Relaxed crystal structures

HfMo2O8 (C2/c), relaxed in r2SCAN+rVV10:
{"group": "C2/c", "cell": {"a": 11.463, "b": 7.796, "c": 7.408, "beta": 122.23}, "sites": [["Hf", "4e", 0, 0.0191, 0.25], ["Mo", "8f", 0.2192, 0.278, 0.7572], ["O", "8f", 0.0925, 0.1124, 0.5801], ["O", "8f", 0.1363, 0.466, 0.6612], ["O", "8f", 0.1442, 0.2063, 0.2886], ["O", "8f", 0.1526, 0.1661, 0.9382]]}
